Relaxed structures: Pnma Ca2GeO4(010) on I-42d CuGaS2(101)

1 cell of Ca2GeO4(010) on 2 of CuGaS2(101), with [001] along [010]; the film is strained by +3.3% and +1.3% in the plane and −1.7% along its normal. The learned potential PET-MAD placed the film on the substrate, for up to three pairs of terminations. DFT then relaxed up to 6 Å on each side of the interface, with the rest of the substrate held and the rest of the film rigid, and the same atoms of each slab alone.

The interface (24 Ca, 20 Cu, 20 Ga, 12 Ge, 48 O and 40 S atoms), relaxed in r2SCAN+rVV10:
164
Lattice="5.3055 0 0 0 11.7306 0 0 0 57.6" pbc="T T F"
S 3.659 1.563 7.148
S 1.006 7.428 7.148
Cu 5.232 0.267 7.702
Cu 2.58 6.132 7.702
Cu 5.001 2.854 8.354
Cu 2.348 8.719 8.354
S 4.074 4.95 8.654
S 1.421 10.816 8.654
Ga 2.738 0.956 9.105
Ga 0.085 6.821 9.105
S 1.361 2.685 9.811
S 4.013 8.55 9.811
Ga 2.645 4.486 10.4
Ga 5.298 10.351 10.4
S 3.971 0.38 10.985
S 1.318 6.245 10.985
Cu 0.001 2.138 11.562
Cu 2.654 8.004 11.562
S 3.982 3.899 12.161
S 1.329 9.764 12.161
Cu 0 5.665 12.753
Cu 2.653 11.53 12.753
S 1.326 1.565 13.342
S 3.979 7.43 13.342
Ga 2.653 3.332 13.935
Ga 0 9.197 13.935
S 1.324 5.098 14.527
S 3.977 10.964 14.527
Ga 0 0.999 15.118
Ga 2.653 6.865 15.118
S 3.979 2.767 15.712
S 1.326 8.632 15.712
Cu 0 4.532 16.302
Cu 2.653 10.397 16.302
S 1.329 0.433 16.893
S 3.982 6.298 16.893
Cu 2.653 2.199 17.484
Cu 0 8.065 17.484
S 1.326 3.964 18.074
S 3.979 9.83 18.074
Ga 2.653 5.732 18.667
Ga 0 11.597 18.667
S 3.977 1.633 19.259
S 1.324 7.498 19.259
Ga 0 3.399 19.85
Ga 2.653 9.264 19.85
S 3.979 5.166 20.444
S 1.326 11.032 20.444
Cu 2.653 1.066 21.033
Cu 0 6.931 21.033
S 1.329 2.832 21.625
S 3.982 8.698 21.625
Cu 2.653 4.599 22.216
Cu 0 10.464 22.216
S 3.979 0.499 22.806
S 1.326 6.364 22.806
Ga 0 2.266 23.399
Ga 2.653 8.131 23.399
S 3.977 4.032 23.991
S 1.324 9.898 23.991
Ga 2.643 11.674 24.548
Ga 0.009 5.796 24.612
S 1.354 1.73 25.149
S 3.946 7.541 25.201
Cu 2.683 3.491 25.795
Cu 0.006 9.273 25.757
S 4.002 11.081 26.277
S 1.358 5.249 26.387
Cu 5.243 1.168 26.848
Cu 2.689 6.996 27.066
S 4.078 2.975 27.54
S 1.209 8.705 27.619
Ga 2.536 10.528 27.918
Ga 0.103 4.727 28.235
S 1.489 0.732 28.487
S 3.956 6.357 28.864
Ga 2.826 2.437 29.334
Ga 5.054 8.232 29.411
S 3.663 10.02 29.758
S 1.458 4.087 29.978
Ca 0.158 0.152 30.711
O 3.89 1.879 30.822
O 0.059 8.349 31.235
O 1.548 1.221 32.337
Ge 3.294 1.267 32.419
Ca 0.433 3.509 32.538
O 5.039 5.587 32.476
Ge 0.419 7.189 32.54
O 4.127 11.44 32.526
Ca 3.32 9.198 32.601
O 2.125 7.308 32.704
O 4.14 2.194 33.648
Ca 3.294 5.926 33.932
O 4.762 7.927 33.86
Ca 0.466 0.156 34.087
O 2.015 10.061 34.341
O 1.693 4.058 34.362
O 2.077 0.714 35.704
Ge 0.932 4.916 35.722
O 4.487 4.879 35.726
O 1.694 6.52 35.703
Ca 0.6 8.578 35.736
Ge 2.822 10.811 35.727
O 4.571 10.819 35.73
Ca 3.187 2.784 35.767
O 1.716 4.147 37.118
O 2.068 10.011 37.117
Ca 0.565 0.165 37.382
Ca 3.218 6.031 37.381
O 4.369 2.05 37.645
O 4.722 7.916 37.647
O 1.82 1.295 39.044
Ge 3.574 1.293 39.043
Ca 0.574 3.445 39.046
O 4.771 5.527 39.044
Ge 0.21 7.156 39.044
O 1.963 7.155 39.046
Ca 3.211 9.308 39.046
O 4.316 11.393 39.044
O 4.369 2.051 40.44
O 4.72 7.916 40.44
Ca 0.566 0.166 40.706
Ca 3.218 6.031 40.707
O 1.717 4.145 40.976
O 2.065 10.01 40.975
O 2.119 0.669 42.37
Ca 3.223 2.751 42.37
Ge 0.921 4.905 42.371
O 4.473 4.902 42.369
O 1.663 6.535 42.37
Ca 0.558 8.618 42.369
Ge 2.861 10.77 42.37
O 4.615 10.771 42.368
O 1.716 4.147 43.769
O 2.068 10.011 43.769
Ca 0.565 0.165 44.034
Ca 3.218 6.031 44.033
O 4.369 2.05 44.297
O 4.722 7.916 44.298
O 1.84 1.322 45.733
Ge 3.594 1.294 45.721
Ca 0.557 3.401 45.663
O 4.765 5.462 45.659
Ge 0.186 7.101 45.66
O 1.931 7.106 45.68
Ca 3.259 9.366 45.683
O 4.378 11.431 45.739
O 4.628 7.839 47.017
O 4.316 2.159 47.107
Ca 3.178 5.936 47.263
O 2.076 10.106 47.489
Ca 0.642 0.24 47.559
O 1.579 4.052 47.709
Ca 0.678 8.74 48.612
O 1.52 6.624 48.766
O 4.73 10.581 48.799
Ca 3.022 2.706 48.957
Ge 0.843 4.992 49.04
Ge 3.011 10.534 48.995
O 4.393 5.113 49.137
O 2.407 0.482 49.184
O 2.647 9.043 49.952
O 1.788 4.538 50.44
Ca 2.966 6.604 50.381

The strained slab of Pnma Ca2GeO4(010) alone (24 Ca, 12 Ge and 48 O atoms), relaxed in r2SCAN+rVV10:
84
Lattice="5.3055 0 0 0 11.7306 0 0 0 33.6" pbc="T T F"
O 4.445 1.668 7.071
Ca 0.321 11.338 7.123
O 0 8.887 7.555
O 5.065 5.727 8.322
O 1.749 1.095 8.37
Ge 3.505 1.216 8.474
Ge 0.368 7.404 8.52
Ca 0.382 3.504 8.554
O 2.088 7.353 8.709
O 4.187 11.315 8.741
Ca 3.339 9.194 8.895
O 4.239 2.159 9.802
Ca 3.306 5.965 9.949
O 4.742 7.832 10.025
Ca 0.538 0.271 10.243
O 1.671 4.056 10.399
O 1.99 10.105 10.488
O 2.118 0.753 11.85
Ge 0.953 4.923 11.787
O 4.504 4.897 11.777
O 1.737 6.517 11.768
Ca 0.615 8.579 11.832
Ge 2.848 10.845 11.848
O 4.594 10.841 11.829
Ca 3.22 2.811 11.852
O 1.727 4.162 13.21
O 2.078 10.025 13.209
Ca 0.575 0.179 13.474
Ca 3.228 6.045 13.474
O 4.379 2.064 13.737
O 4.732 7.93 13.739
O 1.831 1.309 15.137
Ge 3.585 1.307 15.135
Ca 0.585 3.459 15.138
O 4.782 5.541 15.136
Ge 0.22 7.17 15.136
O 1.974 7.169 15.138
Ca 3.222 9.322 15.138
O 4.327 11.407 15.136
O 4.38 2.065 16.532
O 4.73 7.931 16.532
Ca 0.576 0.18 16.798
Ca 3.228 6.045 16.799
O 1.728 4.159 17.068
O 2.076 10.024 17.067
O 2.129 0.683 18.462
Ca 3.234 2.765 18.462
Ge 0.931 4.919 18.464
O 4.483 4.916 18.462
O 1.674 6.549 18.463
Ca 0.568 8.633 18.461
Ge 2.871 10.784 18.463
O 4.626 10.785 18.46
O 1.727 4.162 19.861
O 2.078 10.025 19.861
Ca 0.575 0.179 20.126
Ca 3.228 6.045 20.125
O 4.379 2.064 20.389
O 4.732 7.93 20.39
O 1.851 1.336 21.825
Ge 3.604 1.309 21.814
Ca 0.568 3.415 21.755
O 4.775 5.476 21.751
Ge 0.197 7.115 21.752
O 1.942 7.12 21.772
Ca 3.269 9.38 21.775
O 4.388 11.445 21.832
O 4.639 7.853 23.109
O 4.327 2.173 23.2
Ca 3.188 5.95 23.355
O 2.086 10.12 23.581
Ca 0.653 0.254 23.651
O 1.589 4.066 23.801
Ca 0.688 8.755 24.705
O 1.53 6.638 24.858
O 4.74 10.595 24.892
Ca 3.033 2.72 25.049
Ge 0.854 5.006 25.132
Ge 3.021 10.548 25.087
O 4.404 5.127 25.23
O 2.417 0.496 25.276
O 2.658 9.057 26.045
O 1.799 4.552 26.532
Ca 2.977 6.618 26.473

The interface (24 Ca, 20 Cu, 20 Ga, 12 Ge, 48 O and 40 S atoms), relaxed in r2SCAN+rVV10:
164
Lattice="5.3055 0 0 0 11.7306 0 0 0 57.6" pbc="T T F"
S 3.98 5.031 7.035
S 1.327 10.896 7.035
S 1.266 2.735 8.023
S 3.919 8.601 8.023
Ga 2.272 0.771 8.161
Ga 4.925 6.636 8.161
Ga 2.645 4.394 8.715
Ga 5.298 10.259 8.715
S 4.054 0.371 9.444
S 1.401 6.236 9.444
Cu 0.099 2.175 9.904
Cu 2.752 8.04 9.904
S 3.967 3.873 10.545
S 1.314 9.738 10.545
Cu 5.272 5.646 11.126
Cu 2.62 11.511 11.126
S 1.327 1.569 11.738
S 3.98 7.435 11.738
Ga 2.653 3.332 12.327
Ga 0 9.197 12.327
S 1.324 5.098 12.919
S 3.977 10.964 12.919
Ga 0 0.999 13.51
Ga 2.653 6.865 13.51
S 3.979 2.767 14.104
S 1.326 8.632 14.104
Cu 0 4.532 14.693
Cu 2.653 10.397 14.693
S 1.329 0.433 15.285
S 3.982 6.298 15.285
Cu 2.653 2.199 15.876
Cu 0 8.065 15.876
S 1.326 3.964 16.465
S 3.979 9.83 16.465
Ga 2.653 5.732 17.059
Ga 0 11.597 17.059
S 3.977 1.633 17.651
S 1.324 7.498 17.651
Ga 0 3.399 18.242
Ga 2.653 9.264 18.242
S 3.979 5.166 18.836
S 1.326 11.032 18.836
Cu 2.653 1.066 19.425
Cu 0 6.931 19.425
S 1.329 2.832 20.017
S 3.982 8.698 20.017
Cu 2.653 4.599 20.608
Cu 0 10.464 20.608
S 3.979 0.499 21.197
S 1.326 6.364 21.197
Ga 0 2.266 21.791
Ga 2.653 8.131 21.791
S 3.977 4.032 22.383
S 1.324 9.898 22.383
Ga 0 5.798 22.974
Ga 2.653 11.664 22.974
S 1.326 1.701 23.568
S 3.979 7.566 23.568
Cu 2.653 3.466 24.157
Cu 0 9.331 24.157
S 1.352 5.25 24.737
S 3.994 11.106 24.732
Cu 0.017 1.127 25.345
Cu 2.694 6.992 25.415
S 3.975 2.886 25.902
S 1.355 8.782 25.905
Ga 0.009 4.618 26.472
Ga 2.684 10.537 26.517
S 1.347 0.573 27.101
S 4.119 6.475 27.141
Ga 2.752 2.284 27.759
Ga 0.121 8.32 27.767
S 1.371 4.098 28.236
Cu 2.244 6.163 28.226
S 3.977 9.984 28.304
Cu 5.011 0.259 28.555
Cu 5.22 3.205 29.571
S 1.271 7.638 29.629
S 3.684 1.657 29.666
Cu 2.863 8.993 30.239
Ca 3.62 6.029 30.807
O 4.921 4.241 31.252
O 4.172 9.652 31.4
O 2.215 5.058 32.419
O 4.978 6.636 32.519
O 4.256 0.71 32.614
Ge 0.469 5.04 32.59
Ca 3.526 2.802 32.671
Ca 0.625 8.808 32.714
O 1.908 10.688 32.739
Ge 3.632 10.797 32.652
O 4.976 4.255 33.956
O 4.557 10.128 34.045
Ca 0.706 0.316 34.061
Ca 3.403 6.154 34.196
O 2.237 2.235 34.476
O 1.891 7.963 34.468
Ge 3.011 1.389 35.843
O 4.762 1.419 35.84
O 1.847 5.593 35.847
O 4.649 7.22 35.843
O 2.254 11.51 35.829
Ca 0.74 3.523 35.908
Ge 1.093 7.22 35.864
Ca 3.348 9.447 35.863
O 2.22 2.153 37.243
O 1.869 8.02 37.242
Ca 0.718 0.27 37.507
Ca 3.372 6.136 37.507
O 4.873 4.25 37.77
O 4.52 10.115 37.772
O 4.471 0.774 39.169
Ca 3.362 2.855 39.171
Ge 0.362 5.008 39.168
O 2.116 5.005 39.169
O 4.926 6.638 39.169
Ca 0.725 8.723 39.171
O 1.973 10.876 39.171
Ge 3.727 10.875 39.169
O 4.872 4.25 40.565
O 4.522 10.115 40.565
Ca 0.719 0.27 40.832
Ca 3.371 6.134 40.831
O 2.219 2.155 41.101
O 1.871 8.021 41.1
Ge 3.015 1.396 42.497
O 4.769 1.399 42.495
Ca 0.713 3.55 42.495
O 1.818 5.631 42.495
Ge 1.075 7.261 42.496
O 4.627 7.26 42.493
Ca 3.379 9.413 42.494
O 2.273 11.496 42.496
O 2.22 2.153 43.894
O 1.869 8.02 43.894
Ca 0.718 0.27 44.158
Ca 3.372 6.136 44.159
O 4.873 4.25 44.422
O 4.52 10.115 44.423
O 4.477 0.839 45.784
Ca 3.379 2.9 45.788
Ge 0.343 5.006 45.846
Ca 0.678 8.665 45.808
O 2.005 10.925 45.805
Ge 3.75 10.93 45.785
O 2.096 4.979 45.858
O 4.864 6.6 45.865
O 4.614 10.192 47.142
O 4.926 4.141 47.233
Ca 0.759 0.365 47.388
O 1.861 7.925 47.614
Ca 3.294 6.061 47.684
O 2.357 2.248 47.834
Ca 3.259 9.291 48.738
O 4.512 7.45 48.925
O 2.417 11.408 48.891
Ca 0.914 3.595 49.082
Ge 0.926 7.497 49.12
Ge 3.093 1.309 49.165
O 4.849 1.187 49.263
O 1.53 5.819 49.309
O 1.289 8.988 50.078
Ca 0.97 11.428 50.506
O 2.148 1.762 50.565
